Relaxed surfaces of Fe4GeAs3Li4 (P4mm)

Miller indices refer to the conventional cell with roughly a = 5.5 Å, c = 6.3 Å. A slab's termination, or an adsorbate's site, needn't be the most stable one. Unless it was free, the lattice is the bulk crystal's, which may come from another functional.

A (001) slab (12 As, 16 Fe, 4 Ge and 16 Li atoms), relaxed in r2SCAN with the first 16 atoms held:
48
Lattice="7.5026 0 0 0 7.5026 0 0 0 25.3341" pbc="T T F"
As 3.751 0 10.872
As 0 3.751 10.872
Ge 0 0 11.079
Ge 3.751 3.751 11.079
Li 1.876 1.876 11.694
Li 5.627 1.876 11.694
Li 1.876 5.627 11.694
Li 5.627 5.627 11.694
Li 3.751 0 13.64
Li 0 3.751 13.64
Li 0 0 13.696
Li 3.751 3.751 13.696
As 1.876 1.876 14.36
As 5.627 1.876 14.36
As 1.876 5.627 14.36
As 5.627 5.627 14.36
Li 0 0 7.173
Li 3.751 0 7.223
Li 0 3.751 7.223
Li 3.751 3.751 7.173
As 1.876 1.876 7.764
As 5.627 1.876 7.764
As 1.876 5.627 7.764
As 5.627 5.627 7.764
Fe 1.777 0 9.358
Fe 5.726 0 9.358
Fe 0 1.777 9.358
Fe 3.751 1.974 9.358
Fe 1.974 3.751 9.358
Fe 5.528 3.751 9.358
Fe 3.751 5.528 9.358
Fe 0 5.726 9.358
Fe 1.77 0 15.93
Fe 5.733 0 15.93
Fe 0 1.77 15.93
Fe 3.751 1.982 15.93
Fe 1.982 3.751 15.93
Fe 5.521 3.751 15.93
Fe 3.751 5.521 15.93
Fe 0 5.733 15.93
As 3.751 0 17.438
As 0 3.751 17.438
Ge 0 0 17.695
Ge 3.751 3.751 17.695
Li 1.876 1.876 18.212
Li 5.627 1.876 18.212
Li 1.876 5.627 18.212
Li 5.627 5.627 18.212
